Relaxed surfaces of TiO3FH3 (P-1)

Miller indices refer to the conventional cell with roughly a = 5.5 Å, b = 3.8 Å, c = 16.5 Å, alpha = 91.9°, beta = 88.3°, gamma = 110.3°. A slab's termination, or an adsorbate's site, needn't be the most stable one. Unless it was free, the lattice is the bulk crystal's, which may come from another functional.

A (001) slab (4 F, 12 H, 12 O and 4 Ti atoms), relaxed in r2SCAN+rVV10 with the first 12 atoms held:
32
Lattice="3.7734 0 0 -1.825 5.11 0 0 0 30.3974" pbc="T T F"
Ti 1.905 4.297 12.044
O 0.032 1.065 12.692
O 1.917 4.045 13.935
Ti 0.044 0.813 14.584
O 1.916 1.185 14.723
O 0.037 2.607 15.411
Ti 1.916 2.991 15.572
O 1.956 4.827 16.222
H -1.544 5.07 17.178
F 1.949 2.491 17.36
H 1.377 1.049 18.386
O 0.858 0.244 18.552
H -1.119 3.906 7.962
O 1.779 4.279 8.121
H 1.251 3.518 8.428
F 0.034 2.626 9.254
H 1.888 5.03 9.455
O -0.022 0.282 10.408
Ti 0.026 2.116 11.041
O 1.913 2.511 11.19
O 0.03 3.914 11.908
H 0.162 0.518 19.186
H -0.073 4.043 19.285
O 0.345 3.289 19.758
H -0.346 2.627 19.951
F 2.957 1.066 20.492
H 1.114 3.447 20.829
H 1.896 0.693 21.358
H 0.277 0.883 21.415
F 1.714 3.454 21.681
O 1.068 0.491 21.936
H -0.996 4.634 21.915

A (001) slab (4 F, 12 H, 12 O and 4 Ti atoms), relaxed in r2SCAN+rVV10:
32
Lattice="3.7734 0 0 -1.825 5.11 0 0 0 30.5395" pbc="T T F"
F 0.291 1.055 8.189
H 1.055 1.642 8.55
H 2.822 2.081 8.533
O 2.035 2.481 8.971
H 1.388 4.99 9.386
H 2.205 2.312 9.911
H 0.466 4.045 10.238
O 0.806 4.951 10.164
F -0.015 2.589 11.2
H 3.352 0.072 11.436
O -0.031 0.275 12.367
Ti 0.043 2.109 13.006
O 1.908 2.502 13.15
O 0.027 3.917 13.859
Ti 1.897 4.295 13.996
O 0.042 1.066 14.648
O 1.907 4.044 15.892
Ti 0.051 0.815 16.543
O 1.921 1.193 16.681
O 0.04 2.608 17.39
Ti 1.905 3.001 17.533
O 1.979 4.835 18.172
H -1.404 5.038 19.104
F 1.964 2.521 19.339
H 1.482 1.065 20.301
O 1.142 0.159 20.376
H -0.256 2.798 20.628
H 0.56 0.12 21.153
O -0.087 2.629 21.569
H -0.873 3.029 22.007
H 0.893 3.468 21.99
F 1.657 4.055 22.351

A (102) slab (12 F, 36 H, 36 O and 12 Ti atoms), relaxed in r2SCAN+rVV10 with the first 34 atoms held:
96
Lattice="3.7734 0 0 3.8088 18.702 0 0 0 27.6119" pbc="T T F"
H 5.882 11.165 11.372
F 3.809 13.886 11.906
Ti 3.805 3.067 12.149
H 4.345 6.485 12.117
H 1.7 7.537 12.062
O 3.805 1.122 12.23
F 4.892 10.214 12.466
O 1.911 3.156 12.556
O 4.864 7.084 12.679
H 5.674 9.83 13.095
Ti 3.853 18.132 13.113
O 3.816 16.162 13.161
H 3.669 9.507 13.282
H 3.001 13.146 13.478
O 5.725 18.232 13.497
H 1.667 6.125 13.703
O 2.856 9.413 13.831
O 2.902 12.231 13.781
H 4.09 15.52 13.909
O 3.805 3.412 14.115
H 2.756 8.499 14.134
H 5.862 12.137 14.33
Ti 1.905 3.513 14.499
O 1.941 5.483 14.451
H 3.856 11.815 14.516
O 4.667 14.56 14.933
F 4.639 11.43 15.146
O 3.846 18.488 15.056
O 1.917 1.821 15.382
H 5.185 15.159 15.495
Ti 5.725 18.578 15.462
H 4.057 14.107 15.55
F 1.948 7.759 15.706
H 3.648 10.48 16.24
F 1.931 0.335 6.173
H 1.911 2.395 6.72
H 6.517 13.518 7.571
O 1.943 2.359 7.683
Ti 1.886 0.06 7.946
O 5.694 13.931 7.856
H 1.299 3.018 7.996
O 5.696 16.964 7.975
O 3.777 0.302 8.359
F 4.182 4.494 8.583
H 1.443 5.371 8.738
O 2.269 6.007 8.748
H 3.101 5.408 8.756
Ti 5.679 15.416 8.894
O 3.8 15.338 9.324
H 2.235 6.696 9.47
H 3.802 3.244 9.576
O 3.896 9.506 9.756
O 1.887 0.466 9.941
H 3.146 8.823 9.975
H 4.729 9.092 10.105
H 3.595 10.395 10.214
Ti 3.767 0.562 10.301
O 3.763 2.558 10.276
F 2.116 7.986 10.357
O 2.748 11.501 10.714
O 5.69 15.549 10.879
H 3.16 12.288 11.11
O 3.8 17.583 11.198
Ti 3.793 15.641 11.27
F 3.781 4.836 11.548
F 5.75 16.809 16.063
Ti 1.964 6.004 16.342
O 1.957 4.062 16.414
H 2.597 9.356 16.502
O 3.841 6.095 16.733
O 3.009 10.144 16.898
O 1.959 0.385 17.336
Ti 1.955 2.38 17.311
F 3.641 13.658 17.255
H 5.935 11.249 17.398
H 4.802 12.552 17.507
H 2.611 12.822 17.637
O 3.835 2.476 17.671
O 5.634 12.138 17.856
H 5.729 18.401 18.036
H 3.522 14.949 18.141
O 1.957 6.306 18.288
Ti 3.852 6.229 18.718
O 3.488 15.638 18.864
H 6.429 16.236 18.856
H 4.315 16.273 18.874
F 5.349 17.151 19.029
O 1.945 2.641 19.253
O 3.834 4.68 19.637
H 4.458 18.627 19.616
Ti 3.836 2.883 19.666
O 3.836 7.713 19.756
O 3.779 0.584 19.929
H 3.013 8.126 20.041
H 3.811 0.548 20.892
F 3.79 2.607 21.439

A (001) slab (8 F, 24 H, 24 O and 8 Ti atoms), relaxed in r2SCAN+rVV10 with the first 34 atoms held:
64
Lattice="3.7734 0 0 -1.825 5.11 0 0 0 45.8298" pbc="T T F"
O 0.032 1.065 14.648
O 1.917 4.045 15.891
Ti 0.044 0.813 16.54
O 1.916 1.185 16.679
O 0.037 2.607 17.367
Ti 1.916 2.991 17.528
O 1.956 4.827 18.178
H -1.544 5.07 19.134
F 1.949 2.491 19.316
H 1.377 1.049 20.342
O 0.858 0.244 20.508
H 1.141 3.35 20.826
H 0.249 0.488 21.233
O 1.041 3.072 21.749
H 0.228 3.466 22.141
H 1.996 3.433 22.513
F 3.031 0.834 22.64
F -0.995 3.727 23.189
H 0.04 1.128 23.317
H 1.808 1.095 23.689
O 0.995 1.489 24.081
H 1.788 4.073 24.596
H 0.896 1.211 25.003
O 1.178 4.317 25.322
H 0.659 3.512 25.488
F 0.087 2.07 26.513
H 1.755 4.601 26.696
O 2.029 4.844 27.652
Ti 0.12 1.57 28.302
O 1.999 1.954 28.463
O 0.12 3.376 29.151
Ti 1.992 3.748 29.29
O 0.119 0.516 29.938
O 2.005 3.496 31.182
F 0.29 1.054 8.188
H 1.055 1.641 8.549
H 2.822 2.08 8.531
O 2.035 2.48 8.969
H 1.389 4.989 9.386
H 2.204 2.311 9.91
H 0.466 4.044 10.238
O 0.808 4.949 10.164
F -0.017 2.588 11.199
H 3.354 0.07 11.436
O -0.028 0.274 12.367
Ti 0.041 2.108 13.005
O 1.906 2.5 13.149
O 0.027 3.915 13.858
Ti 1.898 4.294 13.997
Ti 0.139 0.267 31.833
O 2.009 0.646 31.971
O 0.13 2.061 32.681
Ti 1.995 2.454 32.825
O 2.064 4.287 33.463
H -1.318 4.491 34.394
F 2.053 1.973 34.631
H 1.57 0.517 35.592
O -0.597 4.722 35.666
H -0.168 2.25 35.92
H -1.178 4.682 36.444
O 0.001 2.081 36.861
H -0.785 2.481 37.298
H 0.981 2.92 37.281
F 1.746 3.507 37.642
